Relaxed structures: P-3m1 Pr2O3(0001) on P63/mmc WSe2(0001)

3 cells of Pr2O3(0001) on 4 of WSe2(0001), with [01-10] along [11-20]; the film is strained by −1.9% and −1.9% in the plane and +2.5% along its normal. The learned potential PET-MAD placed the film on the substrate, for up to three pairs of terminations. DFT then relaxed up to 6 Å on each side of the interface, with the rest of the substrate held and the rest of the film rigid, and the same atoms of each slab alone.

The interface (27 O, 18 Pr, 32 Se and 16 W atoms), relaxed in r2SCAN+rVV10:
93
Lattice="6.5986 0 0 -3.2993 5.7146 0 0 0 57.6" pbc="T T F"
Se 1.656 0.946 7.253
Se 4.955 0.946 7.253
Se 0.006 3.803 7.253
Se 3.306 3.803 7.253
W 0.004 1.898 8.917
W 3.303 1.898 8.917
W -1.646 4.755 8.917
W 1.653 4.755 8.917
Se 1.653 0.945 10.577
Se 4.953 0.945 10.577
Se 0.004 3.803 10.577
Se 3.303 3.803 10.577
Se 0 1.905 13.893
Se 3.299 1.905 13.893
Se -1.65 4.762 13.893
Se 1.65 4.762 13.893
W 1.65 0.952 15.56
W 4.949 0.952 15.56
W 0 3.81 15.56
W 3.299 3.81 15.56
Se 0 1.905 17.226
Se 3.299 1.905 17.226
Se -1.65 4.762 17.226
Se 1.65 4.762 17.226
Se 1.65 0.952 20.435
Se 4.949 0.952 20.435
Se 0 3.81 20.435
Se 3.299 3.81 20.435
W 0 1.905 22.101
W 3.299 1.905 22.101
W -1.65 4.762 22.101
W 1.65 4.762 22.101
Se 1.65 0.952 23.768
Se 4.949 0.952 23.768
Se 0 3.81 23.768
Se 3.299 3.81 23.768
Se 0.008 1.914 27.012
Se 3.308 1.899 27.011
Se -1.654 4.764 27.012
Se 1.654 4.763 27.011
W 1.653 0.955 28.677
W 4.963 0.952 28.678
W 0 3.82 28.678
W 3.298 3.804 28.677
Se 0.012 1.924 30.343
Se 3.314 1.891 30.339
Se -1.663 4.764 30.342
Se 1.653 4.763 30.35
O 6.082 0.827 33.327
O 2.785 2.752 33.349
O -0.498 4.647 33.337
Pr 3.891 0.837 34.016
Pr 0.585 2.737 34.007
Pr 3.893 4.651 34.01
O 1.685 0.833 35.553
O 4.995 2.737 35.553
O 1.69 4.654 35.562
Pr 6.089 0.835 37.08
Pr 2.789 2.743 37.077
Pr -0.507 4.646 37.079
O 3.888 0.838 37.767
O 0.592 2.741 37.768
O 3.891 4.645 37.767
O 6.09 0.837 39.527
O 2.79 2.741 39.527
O -0.509 4.646 39.527
Pr 3.891 0.836 40.209
Pr 0.591 2.741 40.209
Pr 3.891 4.646 40.209
O 1.692 0.836 41.742
O 4.991 2.741 41.742
O 1.692 4.646 41.742
Pr 6.092 0.836 43.276
Pr 2.792 2.741 43.276
Pr -0.507 4.646 43.276
O 3.892 0.836 43.959
O 0.593 2.741 43.959
O 3.892 4.646 43.959
O 6.091 0.838 45.745
O 2.792 2.743 45.745
O -0.508 4.648 45.745
Pr 3.888 0.835 46.459
Pr 0.589 2.74 46.459
Pr 3.888 4.645 46.459
O 1.695 0.843 48.009
O 4.994 2.748 48.009
O 1.695 4.653 48.009
Pr 6.09 0.837 49.587
Pr 2.791 2.741 49.587
Pr -0.508 4.646 49.587
O 3.892 0.837 50.292
O 0.592 2.742 50.292
O 3.892 4.646 50.292

The strained slab of P-3m1 Pr2O3(0001) alone (27 O and 18 Pr atoms), relaxed in r2SCAN+rVV10:
45
Lattice="6.5986 0 0 -3.2993 5.7146 0 0 0 30.24" pbc="T T F"
O 6.09 0.834 6.682
O 2.791 2.739 6.682
O -0.508 4.643 6.682
Pr 3.89 0.834 7.373
Pr 0.591 2.739 7.373
Pr 3.89 4.644 7.373
O 1.692 0.834 8.924
O 4.991 2.739 8.924
O 1.691 4.643 8.924
Pr 6.09 0.834 10.451
Pr 2.791 2.739 10.451
Pr -0.509 4.643 10.451
O 3.891 0.834 11.142
O 0.591 2.738 11.142
O 3.891 4.643 11.142
O 6.09 0.834 12.903
O 2.791 2.739 12.903
O -0.509 4.643 12.903
Pr 3.891 0.833 13.586
Pr 0.592 2.738 13.586
Pr 3.891 4.643 13.586
O 1.692 0.833 15.119
O 4.991 2.738 15.119
O 1.692 4.643 15.119
Pr 6.092 0.833 16.653
Pr 2.793 2.738 16.653
Pr -0.507 4.643 16.653
O 3.892 0.833 17.336
O 0.593 2.738 17.336
O 3.892 4.643 17.336
O 6.091 0.835 19.122
O 2.792 2.74 19.122
O -0.507 4.645 19.122
Pr 3.889 0.832 19.836
Pr 0.589 2.737 19.836
Pr 3.889 4.642 19.836
O 1.695 0.84 21.386
O 4.995 2.745 21.386
O 1.695 4.65 21.386
Pr 6.091 0.834 22.964
Pr 2.791 2.739 22.964
Pr -0.508 4.643 22.964
O 3.892 0.834 23.669
O 0.593 2.739 23.669
O 3.892 4.644 23.669
